Relaxed structures from a DFT study of these cases:
- B on Si's site with added H near the interface of SiO2 on Si(001)
- B on Si's site near the interface of SiO2 on Si(001)

They can include metastable forms and reference structures, such as a clean host or a free molecule. Learned potentials proposed many of the starting structures, and made any amorphous part.

A periodic cell (BH7O86Si165, charge -2), relaxed in r2SCAN:
259
Lattice="12.1738 0 0 0 12.1738 0 -0.3008 0.1299 29.8115" pbc="T T T"
O 5.964 6.068 0.091
Si 9.346 11.254 0.102
O 3.8 1.39 0.198
Si 2.454 8.953 0.404
Si 2.249 0.925 0.534
O 10.403 10.091 0.467
Si 4.477 5.552 0.641
Si 11.723 7.68 0.636
Si 7.101 10.567 0.62
Si 5.279 1.919 0.694
Si 11.895 3.908 0.728
Si 7.45 6.615 0.672
Si 9.547 3.282 0.891
O 9.862 0.31 1.002
Si 2.305 10.984 1.677
Si 3.506 7.338 1.822
Si 6.097 0.076 1.921
Si 1.099 2.43 1.946
Si 7.188 8.589 1.927
Si 10.893 9.435 1.917
Si 8.395 4.958 2.031
Si 12.086 5.866 1.982
Si 4.808 3.732 2.067
Si 9.644 1.393 2.218
Si 4.154 11.558 3.144
Si 5.311 8.005 3.24
Si 0.496 10.415 3.162
Si 2.902 3.135 3.313
Si 1.748 6.636 3.258
Si 9.025 9.089 3.327
Si 7.787 0.683 3.433
Si 11.563 1.777 3.45
Si 6.625 4.277 3.413
Si 10.228 5.545 3.385
Si 1.1 8.543 4.541
Si 3.522 1.214 4.564
Si 5.97 6.172 4.644
Si 4.727 9.798 4.626
Si 10.849 3.67 4.7
Si 2.341 4.911 4.723
Si 8.419 10.955 4.671
Si 12.102 12.103 4.724
Si 7.179 2.471 4.792
Si 9.625 7.332 4.756
Si 1.756 0.6 6.021
Si 5.306 1.823 6.029
Si 4.176 5.521 6.042
Si 11.494 7.957 6.015
Si 2.906 9.146 5.973
Si 6.568 10.357 6.011
Si 9.033 3.063 6.089
Si 0.495 4.299 6.051
Si 7.775 6.726 6.064
Si 10.236 11.55 6.052
Si 9.64 1.22 7.412
Si 1.114 2.445 7.373
Si 4.744 3.666 7.386
Si 8.392 4.894 7.426
Si 12.07 6.127 7.399
Si 3.534 7.343 7.384
Si 7.168 8.548 7.412
Si 10.844 9.739 7.413
Si 2.328 10.952 7.382
Si 5.954 12.176 7.386
Si 7.788 0.618 8.745
Si 2.925 3.068 8.746
Si 0.495 10.368 8.748
Si 11.466 1.86 8.757
Si 6.555 4.268 8.774
Si 10.234 5.514 8.757
Si 1.722 6.714 8.759
Si 5.354 7.923 8.776
Si 9.007 9.127 8.771
Si 4.141 11.545 8.758
Si 3.53 1.224 10.088
Si 7.197 2.445 10.116
Si 10.882 3.704 10.131
Si 2.338 4.883 10.124
Si 9.601 7.298 10.144
Si 1.081 8.538 10.103
Si 4.731 9.732 10.14
Si 8.392 10.969 10.114
Si 12.062 12.201 10.096
Si 5.921 6.081 10.164
Si 5.356 1.834 11.449
Si 10.227 11.604 11.449
Si 1.705 0.629 11.457
Si 9.03 3.095 11.461
Si 0.539 4.311 11.515
Si 7.772 6.661 11.508
Si 11.45 7.874 11.47
Si 2.906 9.07 11.481
Si 6.562 10.355 11.482
Si 4.097 5.505 11.572
Si 10.799 9.738 12.746
Si 9.658 1.284 12.806
Si 7.088 8.488 12.821
Si 2.291 10.933 12.751
Si 5.961 12.207 12.828
Si 1.175 2.458 12.851
Si 4.746 3.616 12.856
Si 8.433 4.859 12.918
Si 0.095 6.166 12.913
Si 3.274 7.262 12.978
Si 10.378 5.51 14.149
B 1.647 6.704 14.122
Si 8.944 9.162 14.091
Si 0.485 10.245 14.086
Si 4.095 11.554 14.128
Si 7.812 0.732 14.151
Si 11.488 1.894 14.176
Si 5.225 7.899 14.182
Si 2.942 3.102 14.281
Si 6.543 4.204 14.269
Si 2.429 5.171 15.314
Si 9.724 7.392 15.41
Si 1.136 8.309 15.354
Si 8.366 11.039 15.412
Si -0.104 12.132 15.364
Si 5.924 6.11 15.516
Si 4.753 9.768 15.538
Si 3.529 1.127 15.607
Si 10.948 3.711 15.607
Si 7.144 2.387 15.739
Si 7.93 6.6 16.605
Si 0.799 4.356 16.747
Si 2.794 9.239 16.729
Si 6.434 10.919 16.745
Si 10.31 11.377 16.67
Si 8.912 3.561 16.837
Si 11.366 8.401 16.765
Si 1.752 12.2 16.779
Si 5.507 1.034 16.952
O 8.359 5.087 17.078
O 10.851 9.905 17.136
O 2.209 10.692 17.23
Si 4.848 5.468 17.482
H 4.003 4.261 17.628
O 0.432 5.675 17.636
O 1.218 3.25 17.908
O 7.744 7.602 17.9
H 10.06 12.204 17.884
O 3.077 8.344 18.102
O 1.303 0.661 18.223
O 6.926 10.189 18.155
H 6.039 5.123 18.332
O 11.442 7.825 18.306
O 9.227 3.137 18.405
Si 4.2 7.343 18.723
Si 11.735 6.328 18.8
Si 7.028 8.712 18.815
Si 1.613 2.076 18.925
O 10.343 5.537 18.992
O 5.512 8.239 19.115
Si 4.628 1.331 19.165
O 3.205 2.141 19.255
Si 9.632 4.208 19.554
O 4.385 12.008 19.813
O 5.633 2.139 20.165
O 0.402 6.324 20.172
O 3.693 6.836 20.226
O 7.895 8.842 20.184
O 0.746 2.099 20.309
O 8.353 4.689 20.401
O 10.693 3.484 20.509
H 2.161 11.02 20.571
O 6.045 5.79 20.855
Si 3.485 11.414 21.041
O 10.606 0.921 21.102
O 8.012 1.502 21.07
Si 11.532 2.267 21.109
H 2.401 7.955 21.11
O 8.749 11.173 21.105
Si 4.687 6.426 21.449
Si 6.553 2.053 21.482
Si 7.251 4.959 21.518
Si 8.149 9.726 21.507
Si 9.132 0.474 21.615
Si 0.53 6.942 21.643
O 4.21 10.142 21.737
O 1.687 8.062 21.752
O 6.714 3.542 22.102
O 11.308 7.631 22.067
O 3.345 0.394 22.182
O 5.073 7.74 22.297
O 6.746 9.856 22.296
O 3.983 5.292 22.362
O 9.208 9.067 22.523
O 5.869 1.101 22.62
O 0.803 5.681 22.631
Si 5.262 9.309 22.615
O 11.805 2.687 22.66
O 7.779 5.846 22.773
O 9.047 0.539 23.238
Si 4.343 1.161 23.186
O 3.909 2.712 23.18
O 9.983 4.598 23.191
Si 10.389 8.245 23.223
Si 3.88 4.257 23.595
Si 11.022 3.523 23.804
Si 8.96 5.66 23.857
O 9.724 7.057 24.118
Si 1.084 5.315 24.167
O 11.293 9.153 24.227
O 5.035 9.492 24.224
O 2.463 4.51 24.32
O 11.313 0.235 24.439
Si 9.865 0.94 24.559
O 4.254 0.466 24.66
O 10.123 2.526 24.704
O -0.082 4.325 24.716
O 5.053 4.537 24.687
O 1.709 11.996 24.946
O 1.136 6.677 25.022
O 4.8 7.086 25.139
O 8.397 5.106 25.263
Si 5.452 8.532 25.461
O 7.078 8.489 25.616
Si 0.233 12.165 25.588
Si 3.1 12.283 25.74
Si 11.191 9.386 25.833
O 9.084 0.458 25.872
Si 4.949 5.65 25.858
O 9.602 9.434 26.109
O -0.232 10.762 26.293
O 0.324 1.328 26.541
Si 1.129 7.384 26.471
O 2.28 8.524 26.49
O 11.88 8.15 26.64
Si 8.084 9.273 26.624
O 2.918 1.397 26.716
Si 7.75 5.09 26.735
O 6.29 5.778 26.74
O 3.321 11.011 26.71
O 3.687 5.276 26.774
O 7.466 10.764 26.789
O 4.834 8.989 26.895
O 7.439 3.575 27.187
Si 8.286 12.111 27.157
Si 3.331 9.488 27.253
Si 1.565 1.933 27.442
O 1.758 3.554 27.593
O 1.386 6.213 27.581
O 7.268 1.052 27.713
O 8.734 5.894 27.746
Si 2.479 5.013 27.806
O 8.169 8.491 28.033
O 9.316 11.743 28.348
Si 7.273 2.519 28.392
Si 8.731 7.16 28.795
O 3.006 9.396 28.836
O 1.267 1.216 28.865
H -0.181 4.273 29.128
O 5.879 2.597 29.227
H 6.02 10.485 29.183
O 8.551 2.787 29.335
O 3.149 5.15 29.273
O 10.263 7.426 29.315
O 0.66 8.456 29.805

A periodic cell (BH7O86Si165, charge -2), relaxed in r2SCAN:
259
Lattice="12.1738 0 0 0 12.1738 0 -0.3008 0.1299 29.8115" pbc="T T T"
O 5.99 6.077 0.095
Si 9.373 11.257 0.118
O 3.828 1.395 0.194
Si 2.469 8.951 0.414
Si 2.28 0.926 0.549
O 10.436 10.1 0.479
Si 4.503 5.56 0.648
Si 11.739 7.683 0.631
Si 7.131 10.577 0.641
Si 5.301 1.928 0.705
Si 11.925 3.911 0.737
Si 7.474 6.624 0.685
Si 9.575 3.294 0.895
O 9.898 0.327 0.992
Si 2.341 10.986 1.689
Si 3.534 7.346 1.829
Si 6.129 0.091 1.935
Si 7.219 8.598 1.94
Si 10.926 9.436 1.927
Si 1.141 2.438 1.952
Si 8.434 4.975 2.04
Si 12.121 5.874 1.98
Si 4.839 3.744 2.075
Si 9.68 1.404 2.216
Si 5.342 8.015 3.248
Si 0.53 10.419 3.17
Si 4.189 11.566 3.157
Si 2.938 3.142 3.322
Si 1.778 6.647 3.262
Si 9.06 9.104 3.336
Si 7.828 0.699 3.438
Si 11.603 1.789 3.448
Si 6.663 4.298 3.413
Si 10.271 5.561 3.391
Si 3.563 1.226 4.577
Si 1.142 8.554 4.551
Si 4.772 9.807 4.645
Si 10.905 3.682 4.694
Si 2.382 4.922 4.729
Si 6.01 6.188 4.657
Si 8.461 10.973 4.682
Si -0.031 12.116 4.727
Si 7.229 2.497 4.792
Si 9.672 7.351 4.764
Si 1.794 0.615 6.029
Si 5.36 1.849 6.024
Si 4.217 5.535 6.05
Si 11.54 7.977 6.031
Si 2.948 9.16 5.986
Si 6.617 10.371 6.028
Si 9.093 3.08 6.08
Si 0.542 4.311 6.06
Si 7.822 6.74 6.07
Si 10.282 11.569 6.064
Si 6.016 0.042 7.368
Si 9.692 1.247 7.418
Si 1.161 2.459 7.382
Si 4.793 3.682 7.386
Si 8.463 4.905 7.412
Si -0.054 6.143 7.406
Si 3.584 7.36 7.384
Si 7.229 8.562 7.424
Si 10.896 9.761 7.433
Si 2.374 10.972 7.387
Si 7.839 0.648 8.745
Si 6.631 4.274 8.739
Si 4.2 11.601 8.728
Si 11.516 1.881 8.775
Si 2.97 3.084 8.755
Si 10.292 5.527 8.77
Si 1.77 6.736 8.765
Si 5.404 7.943 8.771
Si 9.069 9.138 8.802
Si 0.547 10.395 8.774
Si -0.062 0.057 10.129
Si 3.569 1.25 10.108
Si 7.239 2.467 10.121
Si 2.363 4.899 10.13
Si 6.015 6.093 10.124
Si 1.118 8.548 10.119
Si 4.809 9.793 10.096
Si 8.449 11.003 10.114
Si 10.925 3.723 10.154
Si 9.679 7.298 10.178
Si 2.972 9.191 11.399
Si 1.753 0.661 11.501
Si 5.398 1.856 11.46
Si 9.064 3.109 11.475
Si 0.577 4.338 11.549
Si 4.206 5.47 11.484
Si 7.823 6.679 11.516
Si 11.523 7.884 11.535
Si 6.617 10.402 11.47
Si 10.274 11.62 11.469
Si 3.783 7.427 12.646
Si 6.002 0.056 12.833
Si 9.678 1.294 12.825
Si 7.221 8.56 12.791
Si 10.865 9.763 12.782
Si 2.328 10.954 12.79
Si 1.183 2.489 12.897
Si 4.785 3.636 12.865
Si 8.443 4.867 12.925
Si 0.076 6.14 13.004
H 2.464 7.063 13.735
Si 9.021 9.2 14.132
Si 0.527 10.242 14.13
Si 4.138 11.572 14.136
Si 7.83 0.743 14.175
Si 11.493 1.885 14.217
Si 10.356 5.506 14.199
Si 5.427 8.002 14.169
Si 3 3.086 14.315
Si 6.559 4.234 14.279
B 1.452 6.612 14.446
Si -0.108 12.119 15.404
Si 2.324 5.057 15.488
Si 5.934 6.161 15.502
Si 9.699 7.385 15.454
Si 1.035 8.331 15.507
Si 8.363 11.056 15.455
Si 3.555 1.128 15.632
Si 10.89 3.691 15.641
Si 4.74 9.777 15.551
Si 7.13 2.392 15.749
Si 7.909 6.58 16.656
Si 10.287 11.411 16.726
Si 2.768 9.276 16.772
Si 6.413 10.915 16.775
Si 1.752 12.24 16.794
Si 8.863 3.548 16.886
Si 0.656 4.298 16.901
Si 4.169 5.603 16.941
Si 11.265 8.438 16.879
Si 5.519 1.041 16.988
O 8.271 5.06 17.159
O 10.759 9.938 17.27
O 2.242 10.748 17.255
H 4.597 4.343 17.627
O 0.364 5.71 17.665
H 10.063 0.12 17.904
O 7.818 7.608 17.929
O 1.055 3.286 18.134
O 1.296 0.691 18.238
O 3.041 8.436 18.181
O 6.848 10.149 18.186
O 9.212 3.1 18.436
O 11.349 7.831 18.407
Si 4.105 7.288 18.632
Si 6.99 8.662 18.814
Si 11.678 6.331 18.862
Si 1.584 2.059 19.026
O 10.314 5.496 19.046
O 5.505 8.051 18.985
Si 4.607 1.345 19.187
O 3.189 2.176 19.269
Si 9.636 4.146 19.6
O 4.341 12.019 19.811
O 3.683 6.7 20.125
O 5.616 2.136 20.194
O 0.392 6.311 20.2
O 7.8 8.807 20.212
O 0.768 1.978 20.434
O 10.736 3.415 20.502
O 8.363 4.6 20.462
H 2.129 11.008 20.568
O 6.042 5.713 20.808
Si 3.456 11.394 21.037
O 10.579 0.868 21.145
O 7.995 1.488 21.099
H 2.378 7.96 21.074
O 8.685 11.151 21.113
Si 11.525 2.198 21.171
Si 4.67 6.355 21.378
Si 6.534 2.031 21.515
Si 7.235 4.915 21.541
Si 8.099 9.698 21.522
Si 9.096 0.438 21.646
Si 0.526 6.929 21.673
O 4.192 10.104 21.684
O 1.72 8.011 21.777
O 11.315 7.652 22.071
O 3.326 0.349 22.2
O 6.688 3.514 22.151
O 5.035 7.698 22.196
O 3.973 5.245 22.327
O 6.709 9.816 22.33
O 9.189 9.048 22.508
O 5.847 1.062 22.632
Si 5.217 9.256 22.584
O 11.769 2.653 22.71
O 0.759 5.665 22.659
O 7.753 5.836 22.774
Si 4.321 1.128 23.198
O 3.886 2.679 23.17
O 9.964 4.587 23.197
Si 10.376 8.245 23.223
O 9.017 0.499 23.266
Si 3.86 4.228 23.579
Si 10.986 3.509 23.838
Si 8.94 5.655 23.859
O 9.713 7.05 24.104
Si 1.061 5.292 24.19
O 11.273 9.156 24.228
O 4.964 9.427 24.186
O 2.441 4.484 24.298
O 11.295 0.245 24.461
Si 9.836 0.925 24.583
O 4.237 0.443 24.672
O 10.067 2.518 24.722
O -0.109 4.307 24.743
O 5.03 4.508 24.673
O 1.128 6.653 25.042
O 1.688 11.991 24.961
O 4.801 7.05 25.119
O 8.384 5.109 25.265
Si 5.426 8.505 25.441
O 7.053 8.499 25.594
Si 0.215 12.164 25.61
Si 11.17 9.381 25.838
Si 3.081 12.272 25.755
O 9.063 0.44 25.892
Si 4.937 5.618 25.85
O 9.577 9.428 26.097
O -0.254 10.756 26.301
Si 1.113 7.373 26.487
O 2.255 8.52 26.498
O 0.315 1.323 26.566
O 11.858 8.138 26.635
Si 8.06 9.265 26.619
O 2.91 1.394 26.719
Si 7.744 5.077 26.744
O 6.273 5.745 26.738
O 3.307 11 26.719
O 3.663 5.261 26.756
O 7.446 10.755 26.806
O 4.812 8.969 26.87
O 7.452 3.554 27.179
Si 8.277 12.093 27.185
Si 3.319 9.475 27.257
Si 1.564 1.927 27.462
O 1.759 3.549 27.612
O 1.379 6.207 27.599
O 7.274 1.041 27.75
Si 2.479 5.009 27.82
O 8.727 5.884 27.75
O 8.157 8.468 28.016
Si 7.288 2.52 28.406
O 9.325 11.719 28.353
Si 8.738 7.156 28.798
O 3.021 9.383 28.841
O 1.285 1.201 28.881
H -0.153 4.274 29.135
O 5.894 2.613 29.235
H 6.052 10.497 29.201
O 8.569 2.807 29.337
O 3.177 5.162 29.27
O 10.273 7.436 29.306
O 0.676 8.46 29.796

A periodic cell (BH7O86Si165, charge -1, net moment 1 μB), relaxed in r2SCAN:
259
Lattice="12.1738 0 0 0 12.1738 0 -0.3008 0.1299 29.8115" pbc="T T T"
O 0.978 8.32 0.002
O 5.984 6.063 0.103
Si 9.368 11.244 0.109
O 3.826 1.379 0.213
Si 2.474 8.944 0.407
Si 2.276 0.916 0.545
O 10.431 10.09 0.483
Si 4.495 5.546 0.641
Si 11.738 7.672 0.637
Si 7.125 10.557 0.633
Si 5.304 1.912 0.706
Si 11.921 3.901 0.741
Si 7.471 6.61 0.679
Si 9.572 3.28 0.9
O 9.878 0.31 0.999
Si 2.336 10.973 1.689
Si 3.529 7.333 1.829
Si 6.126 0.069 1.934
Si 7.214 8.581 1.94
Si 10.918 9.426 1.929
Si 1.128 2.423 1.956
Si 8.422 4.958 2.043
Si 12.111 5.863 1.989
Si 4.831 3.728 2.074
Si 9.67 1.386 2.221
Si 0.526 10.405 3.173
Si 4.187 11.547 3.16
Si 2.93 3.128 3.325
Si 1.775 6.631 3.268
Si 5.336 7.999 3.252
Si 9.051 9.083 3.339
Si 7.817 0.677 3.443
Si 6.651 4.274 3.421
Si 10.257 5.545 3.395
Si 11.591 1.767 3.454
Si 3.554 1.207 4.575
Si 1.133 8.537 4.556
Si 4.763 9.79 4.647
Si 10.884 3.665 4.699
Si 2.372 4.905 4.733
Si 6 6.168 4.656
Si 8.45 10.95 4.682
Si -0.041 12.096 4.733
Si 7.212 2.468 4.801
Si 9.659 7.332 4.772
Si 1.786 0.593 6.03
Si 5.339 1.815 6.038
Si 11.529 7.958 6.034
Si 2.938 9.14 5.99
Si 6.608 10.354 6.034
Si 9.074 3.06 6.089
Si 0.525 4.294 6.058
Si 4.208 5.515 6.054
Si 7.808 6.725 6.076
Si 10.269 11.542 6.061
Si 9.674 1.215 7.411
Si 1.144 2.439 7.378
Si 4.782 3.659 7.396
Si 8.439 4.89 7.427
Si -0.068 6.122 7.408
Si 3.571 7.337 7.399
Si 7.219 8.545 7.439
Si 10.884 9.741 7.436
Si 2.36 10.949 7.398
Si 5.985 12.175 7.406
Si 2.956 3.06 8.748
Si 7.828 0.626 8.753
Si 11.496 1.845 8.759
Si 6.61 4.256 8.769
Si 10.274 5.512 8.77
Si 1.756 6.707 8.771
Si 5.394 7.924 8.788
Si 9.062 9.123 8.809
Si 0.534 10.374 8.776
Si 4.169 11.541 8.779
Si 3.553 1.228 10.105
Si 7.241 2.449 10.136
Si 10.906 3.683 10.124
Si 2.375 4.87 10.129
Si 5.998 6.076 10.143
Si 1.122 8.533 10.118
Si 8.431 10.983 10.121
Si -0.079 12.209 10.131
Si 9.671 7.286 10.187
Si 4.762 9.727 10.162
Si 1.738 0.635 11.5
Si 5.386 1.835 11.451
Si 9.073 3.106 11.491
Si 0.565 4.27 11.501
Si 4.176 5.489 11.521
Si 7.819 6.671 11.528
Si 11.529 7.864 11.528
Si 2.935 9.059 11.506
Si 6.6 10.376 11.479
Si 10.253 11.614 11.475
Si 9.687 1.296 12.844
Si 4.817 3.635 12.845
Si 7.143 8.526 12.814
Si 10.811 9.735 12.771
Si 2.312 10.925 12.78
Si 5.972 12.21 12.832
Si 1.187 2.463 12.907
Si 0.17 6.092 12.919
Si 3.396 7.215 12.931
Si 8.497 4.886 12.952
B 1.86 6.431 14.023
Si 7.807 0.755 14.148
Si 8.963 9.183 14.132
Si 0.448 10.361 14.096
Si 4.112 11.545 14.143
Si 10.443 5.556 14.209
Si 5.29 7.937 14.158
Si 11.492 1.911 14.258
Si 3.051 3.038 14.287
Si 6.59 4.235 14.282
H 1.447 7.367 14.839
Si 2.431 5.021 15.396
Si 8.331 11.072 15.414
Si 5.959 6.163 15.503
Si 9.733 7.424 15.479
Si -0.134 12.136 15.468
Si 3.575 1.127 15.612
Si 4.723 9.756 15.553
Si 7.145 2.394 15.746
Si 10.927 3.74 15.662
Si 0.894 8.806 15.755
Si 7.932 6.589 16.65
Si 1.773 0.154 16.814
Si 6.405 10.914 16.757
Si 10.184 11.487 16.758
Si 8.884 3.557 16.886
Si 0.716 4.422 16.87
Si 4.193 5.622 16.939
Si 2.797 9.444 16.899
Si 5.524 1.043 16.981
Si 11.123 8.592 17.016
O 8.274 5.062 17.144
O 2.439 10.955 17.431
O 10.466 10.023 17.455
O 0.394 5.876 17.557
H 4.586 4.378 17.671
H 9.919 0.305 17.835
O 7.838 7.617 17.922
O 1.208 0.887 18.159
O 1.16 3.491 18.157
O 3.046 8.495 18.231
O 6.866 10.159 18.161
O 9.212 3.105 18.436
O 11.287 7.889 18.485
Si 4.111 7.323 18.632
Si 11.702 6.374 18.822
Si 7.011 8.678 18.803
O 10.383 5.462 18.948
Si 1.599 2.192 19.009
O 5.521 8.07 18.959
Si 4.62 1.355 19.185
O 3.208 2.193 19.245
Si 9.657 4.17 19.578
O 4.362 12.037 19.82
O 3.702 6.72 20.119
O 5.638 2.152 20.174
O 0.413 6.311 20.16
O 7.811 8.83 20.201
O 0.785 2.081 20.413
O 8.398 4.691 20.423
O 10.725 3.449 20.519
H 2.146 11.03 20.571
O 6.06 5.736 20.792
Si 3.474 11.41 21.043
O 10.611 0.893 21.12
O 8.016 1.485 21.068
H 2.393 7.968 21.055
O 8.73 11.157 21.118
Si 11.539 2.236 21.165
Si 4.692 6.373 21.373
Si 6.563 2.042 21.492
Si 7.264 4.946 21.516
Si 8.122 9.711 21.518
Si 9.13 0.455 21.63
Si 0.539 6.93 21.64
O 1.716 8.03 21.738
O 4.209 10.118 21.687
O 11.321 7.634 22.049
O 6.739 3.53 22.109
O 3.346 0.365 22.205
O 5.058 7.715 22.189
O 3.998 5.261 22.319
O 6.729 9.838 22.323
O 9.199 9.035 22.498
O 5.871 1.087 22.619
O 0.788 5.67 22.627
Si 5.24 9.272 22.583
O 11.782 2.663 22.711
O 7.767 5.851 22.767
O 9.046 0.542 23.249
Si 4.347 1.147 23.195
O 3.91 2.696 23.161
O 9.963 4.578 23.2
Si 10.39 8.234 23.208
Si 3.881 4.243 23.57
Si 11.002 3.519 23.842
Si 8.947 5.656 23.855
O 9.733 7.044 24.101
Si 1.081 5.308 24.165
O 11.286 9.149 24.211
O 4.989 9.434 24.187
O 2.46 4.499 24.286
O 11.312 0.242 24.451
Si 9.86 0.936 24.578
O 4.259 0.463 24.673
O 10.106 2.524 24.746
O -0.092 4.334 24.729
O 5.049 4.519 24.667
O 1.152 6.671 25.015
O 1.71 11.995 24.955
O 4.803 7.056 25.126
O 8.385 5.113 25.262
Si 5.438 8.508 25.443
O 7.065 8.489 25.599
Si 0.233 12.157 25.598
Si 3.101 12.279 25.75
Si 4.947 5.621 25.85
Si 11.184 9.375 25.821
O 9.078 0.436 25.88
O 9.592 9.422 26.092
O -0.236 10.748 26.285
Si 1.127 7.375 26.467
O 2.268 8.524 26.495
O 0.326 1.312 26.563
O 11.871 8.133 26.623
Si 8.076 9.261 26.614
O 2.922 1.395 26.724
Si 7.749 5.076 26.74
O 6.28 5.747 26.744
O 3.322 11.006 26.718
O 3.679 5.248 26.759
O 7.461 10.75 26.803
O 4.825 8.974 26.874
O 7.457 3.556 27.186
Si 8.291 12.091 27.172
Si 3.33 9.481 27.251
Si 1.569 1.923 27.456
O 1.757 3.545 27.612
O 1.389 6.205 27.578
O 7.287 1.036 27.743
Si 2.482 5.004 27.807
O 8.733 5.878 27.753
O 8.172 8.47 28.02
Si 7.295 2.512 28.403
O 9.331 11.716 28.352
Si 8.742 7.151 28.793
O 3.023 9.383 28.839
O 1.287 1.203 28.882
H -0.155 4.268 29.141
O 5.903 2.595 29.243
H 6.037 10.472 29.201
O 8.573 2.795 29.344
O 3.167 5.156 29.269
O 10.274 7.421 29.32
